Relaxed crystal structures

RuRhIn2 (Fm-3m), no spin, relaxed in r2SCAN:
{"group": "Fm-3m", "cell": {"a": 6.4}, "sites": [["Rh", "4a", 0, 0, 0], ["Ru", "4b", 0.5, 0.5, 0.5], ["In", "8c", 0.25, 0.25, 0.25]]}

Sc3Rh5In2 (R-3m), relaxed in r2SCAN:
{"group": "R-3m", "cell": {"a": 4.527, "c": 27.65}, "sites": [["Sc", "3a", 0, 0, 0], ["Sc", "6c", 0, 0, 0.202], ["In", "6c", 0, 0, 0.4002], ["Rh", "3b", 0, 0, 0.5], ["Rh", "6c", 0, 0, 0.1016], ["Rh", "6c", 0, 0, 0.3006]]}
